Relaxed structures: Immm LiC(101) on P63mc AlN(10-10)

4 cells of LiC(101) on 4 of AlN(10-10), with [13-1] along [2-42-3]; the film is strained by +0.8% and −0.9% in the plane and +0.1% along its normal. The learned potential PET-MAD placed the film on the substrate, for up to three pairs of terminations. DFT then relaxed up to 6 Å on each side of the interface, with the rest of the substrate held and the rest of the film rigid, and the same atoms of each slab alone.

The interface (56 Al, 56 C, 56 Li and 56 N atoms), relaxed in r2SCAN+rVV10:
224
Lattice="6.2031 4.9718 0 -6.2031 4.9718 0 0 0 51.84" pbc="T T F"
N -3.103 3.088 6.713
N -0.002 3.088 6.713
N 3.1 3.088 6.713
N -0.002 8.06 6.713
Al -3.104 4.838 6.91
Al -0.003 4.838 6.91
Al 3.099 4.838 6.91
Al -0.003 9.81 6.91
Al -1.552 2.504 7.48
Al 1.55 2.504 7.48
N -4.655 5.576 7.543
N -1.553 5.576 7.543
N 1.548 5.576 7.543
N 4.65 5.576 7.543
Al -1.552 7.476 7.48
Al 1.55 7.476 7.48
N -1.552 3.065 9.353
N 1.55 3.065 9.353
Al -4.654 4.949 9.389
Al -1.552 4.949 9.389
Al 1.55 4.949 9.389
Al 4.651 4.949 9.389
N -1.552 8.037 9.353
N 1.55 8.037 9.353
N -0.002 0.586 10.239
Al -3.103 2.49 10.235
Al -0.001 2.49 10.235
Al 3.1 2.489 10.235
N -3.103 5.558 10.239
N -0.002 5.558 10.239
N 3.1 5.558 10.239
Al -0.001 7.461 10.235
N -3.102 3.066 12.034
N 0 3.066 12.034
N 3.102 3.066 12.034
Al -3.102 4.963 12.034
Al 0 4.963 12.034
Al 3.102 4.963 12.034
N 0 8.038 12.034
Al 0 9.935 12.034
Al -1.551 2.478 12.929
Al 1.551 2.478 12.929
N -4.652 5.552 12.929
N -1.551 5.552 12.929
N 1.551 5.552 12.929
N 4.652 5.552 12.929
Al -1.551 7.449 12.929
Al 1.551 7.449 12.929
N -1.551 3.066 14.72
N 1.551 3.066 14.72
Al -4.652 4.963 14.72
Al -1.551 4.963 14.72
Al 1.551 4.963 14.72
Al 4.652 4.963 14.72
N -1.551 8.038 14.72
N 1.551 8.038 14.72
N 0 0.58 15.615
Al 0 2.478 15.615
N -3.102 5.552 15.615
N 0 5.552 15.615
N 3.102 5.552 15.615
Al -3.102 7.449 15.615
Al 0 7.449 15.615
Al 3.102 7.449 15.615
N -3.102 3.066 17.406
N 0 3.066 17.406
N 3.102 3.066 17.406
Al -3.102 4.963 17.406
Al 0 4.963 17.406
Al 3.102 4.963 17.406
N 0 8.038 17.406
Al 0 9.935 17.406
Al -1.551 2.478 18.301
Al 1.551 2.478 18.301
N -4.652 5.552 18.301
N -1.551 5.552 18.301
N 1.551 5.552 18.301
N 4.652 5.552 18.301
Al -1.551 7.449 18.301
Al 1.551 7.449 18.301
N -1.536 3.07 20.099
N 1.537 3.074 20.096
Al -4.65 4.971 20.084
Al -1.548 4.965 20.104
Al 1.553 4.969 20.113
Al 4.646 4.974 20.097
N -1.557 8.039 20.092
N 1.562 8.036 20.095
N 0.004 0.591 20.947
Al 0.001 7.426 20.929
Al -3.073 2.464 20.969
Al 0.004 2.487 21.031
Al 3.076 2.479 20.964
N -0.001 5.542 21.01
N 3.105 5.549 21.005
N -3.108 5.558 20.968
Al 0.008 0.028 22.738
N -3.079 3.083 22.773
N 3.091 3.085 22.771
Al -3.147 4.987 22.788
N -0.001 8.055 22.751
N 0.006 3.067 22.871
Al -0.008 4.955 22.873
Al 3.144 4.984 22.869
Al -1.561 7.331 23.382
Al 1.563 7.362 23.391
N -1.595 5.566 23.636
Al -1.566 2.401 23.705
Al 1.588 2.43 23.715
N 4.717 5.532 23.658
N -4.68 5.552 23.65
N 1.56 5.602 23.666
Li 0.086 0.512 25.126
Li -2.374 4.986 25.396
C 1.952 3.08 25.625
Li 1.526 5.33 25.595
C -1.919 2.741 25.682
C 2.38 3.543 26.706
Li -1.605 8.106 26.699
C -2.364 2.659 26.846
C -0.072 6.269 26.792
C -1.301 6.046 26.884
C -5.121 4.981 26.996
C -0.088 9.515 26.966
Li -0.468 3.962 27.393
Li 4.311 5.571 27.458
Li -3.506 6.268 27.491
Li 1.434 7.787 27.463
Li 2.274 3.79 28.915
Li -2.438 2.606 29.062
Li -5.547 5.002 29.122
Li -0.83 6.257 29.067
C -0.938 4.012 29.724
C 0.276 4.309 29.681
C 3.686 5.292 29.673
C -2.846 6.858 29.727
C 4.88 5.645 29.778
C -4.048 6.514 29.754
C 0.61 7.733 29.795
C 1.812 8.073 29.786
Li 1.714 5.806 30.441
Li 0.173 2.108 30.466
Li -2.932 4.6 30.468
Li -1.393 8.321 30.455
Li -0.394 4.337 32.01
Li 4.258 5.58 32.01
Li -3.496 6.823 32.01
Li 1.157 8.066 32.01
C -0.5 2.143 32.729
C 0.731 2.358 32.726
C 4.153 3.386 32.729
C -3.601 4.629 32.729
C -2.371 4.844 32.726
C 1.051 5.872 32.729
C 2.282 6.087 32.726
C -0.82 8.572 32.726
Li -2.48 2.648 33.441
Li 2.172 3.891 33.441
Li -5.582 5.134 33.441
Li -0.929 6.377 33.441
Li 0.088 2.403 34.986
Li -3.013 4.889 34.986
Li 1.639 6.132 34.986
Li -1.462 8.618 34.986
C -0.017 0.209 35.704
C -3.119 2.695 35.704
C -1.888 2.91 35.701
C 1.534 3.938 35.704
C 2.764 4.153 35.701
C -4.989 5.396 35.701
C -1.568 6.424 35.704
C -0.337 6.639 35.701
Li -0.447 4.443 36.417
Li 4.206 5.686 36.417
Li -3.548 6.929 36.417
Li 1.104 8.172 36.417
Li 0.571 0.469 37.961
Li -2.531 2.955 37.961
Li 2.122 4.198 37.961
Li -0.98 6.684 37.961
C 2.016 2.004 38.68
C -1.085 4.49 38.68
C 0.145 4.705 38.677
C 3.567 5.733 38.68
C 4.798 5.948 38.677
C -2.956 7.191 38.677
C 0.466 8.219 38.68
C 1.696 8.434 38.677
Li 0.036 2.51 39.392
Li -3.066 4.995 39.392
Li 1.587 6.238 39.392
Li -1.515 8.724 39.392
Li 2.58 2.257 40.927
Li -0.522 4.742 40.927
Li 4.13 5.986 40.927
Li 1.029 8.471 40.927
C -0.609 2.486 41.638
C 0.594 2.819 41.644
C 4.044 3.729 41.638
C -3.71 4.972 41.638
C -2.508 5.305 41.644
C 0.942 6.215 41.638
C 2.144 6.548 41.644
C -0.957 9.034 41.644
Li 0.501 0.575 42.368
Li -2.6 3.061 42.368
Li 2.052 4.304 42.368
Li -1.049 6.79 42.368
Li -0.044 2.802 43.91
Li 4.609 4.045 43.91
Li -3.145 5.288 43.91
Li 1.507 6.531 43.91
C -0.135 0.58 44.623
C 1.067 0.915 44.629
C -3.237 3.066 44.623
C -2.035 3.401 44.629
C 1.415 4.309 44.623
C 2.617 4.644 44.629
C -1.686 6.795 44.623
C -0.484 7.13 44.629
Li 2.516 2.451 45.152
Li -0.585 4.937 45.152
Li 4.067 6.18 45.152
Li 0.966 8.666 45.152

The strained slab of Immm LiC(101) alone (56 C and 56 Li atoms), relaxed in r2SCAN+rVV10:
112
Lattice="6.2031 4.9718 0 -6.2031 4.9718 0 0 0 32" pbc="T T F"
Li 0.225 1.941 6.54
Li -2.877 4.426 6.54
Li 1.775 5.669 6.54
Li -1.326 8.155 6.54
C -1.771 2.55 7.058
C 1.676 3.462 7.051
C 2.881 3.793 7.058
C -4.873 5.036 7.058
C -1.425 5.947 7.051
C -0.22 6.279 7.058
C 3.227 7.19 7.051
C 0.126 9.676 7.051
Li -0.312 4.047 7.777
Li 4.34 5.29 7.778
Li -3.414 6.533 7.777
Li 1.239 7.776 7.778
Li -2.403 2.548 9.333
Li 2.25 3.791 9.333
Li -5.504 5.034 9.333
Li -0.852 6.277 9.333
C -0.942 4.025 10.041
C 3.711 5.268 10.041
C -4.043 6.511 10.041
C 0.609 7.754 10.041
C 0.263 4.358 10.051
C 4.915 5.601 10.051
C -2.838 6.844 10.051
C 1.814 8.087 10.051
Li 0.174 2.102 10.764
Li -2.928 4.588 10.764
Li 1.725 5.831 10.764
Li -1.377 8.317 10.764
Li -0.381 4.346 12.307
Li 4.271 5.589 12.307
Li -3.483 6.832 12.307
Li 1.169 8.075 12.307
C -0.487 2.152 13.025
C 0.744 2.367 13.023
C 4.166 3.395 13.025
C -3.588 4.638 13.025
C -2.358 4.853 13.023
C 1.064 5.881 13.025
C 2.295 6.096 13.023
C -0.807 8.582 13.023
Li -2.467 2.657 13.738
Li 2.185 3.9 13.738
Li -5.569 5.143 13.738
Li -0.916 6.386 13.738
Li 0.101 2.412 15.283
Li -3 4.898 15.283
Li 1.652 6.141 15.283
Li -1.45 8.627 15.283
C -0.004 0.218 16.001
C -3.106 2.704 16.001
C -1.875 2.919 15.998
C 1.547 3.947 16.001
C 2.777 4.162 15.998
C -4.977 5.405 15.998
C -1.555 6.433 16.001
C -0.324 6.648 15.998
Li -0.434 4.452 16.714
Li 4.218 5.695 16.714
Li -3.535 6.938 16.714
Li 1.117 8.181 16.714
Li 0.584 0.478 18.258
Li -2.518 2.964 18.258
Li 2.135 4.207 18.258
Li -0.967 6.693 18.258
C 2.029 2.013 18.977
C -1.073 4.499 18.977
C 0.158 4.714 18.974
C 3.58 5.742 18.977
C 4.811 5.957 18.974
C -2.943 7.2 18.974
C 0.478 8.228 18.977
C 1.709 8.443 18.974
Li 0.049 2.519 19.689
Li -3.053 5.005 19.689
Li 1.599 6.247 19.689
Li -1.502 8.733 19.689
Li 2.592 2.266 21.224
Li -0.509 4.752 21.224
Li 4.143 5.995 21.224
Li 1.042 8.48 21.224
C -0.596 2.495 21.935
C 0.606 2.828 21.941
C 4.057 3.738 21.935
C -3.697 4.981 21.935
C -2.495 5.314 21.941
C 0.955 6.224 21.935
C 2.157 6.557 21.941
C -0.945 9.043 21.941
Li 0.514 0.584 22.665
Li -2.587 3.07 22.665
Li 2.065 4.313 22.665
Li -1.036 6.799 22.665
Li -0.031 2.811 24.206
Li 4.621 4.054 24.206
Li -3.132 5.297 24.206
Li 1.52 6.54 24.206
C -0.123 0.589 24.919
C 1.079 0.924 24.926
C -3.224 3.075 24.919
C -2.022 3.41 24.926
C 1.428 4.318 24.919
C 2.63 4.653 24.926
C -1.673 6.804 24.919
C -0.472 7.139 24.926
Li 2.529 2.46 25.449
Li -0.572 4.946 25.449
Li 4.08 6.189 25.449
Li 0.978 8.675 25.449
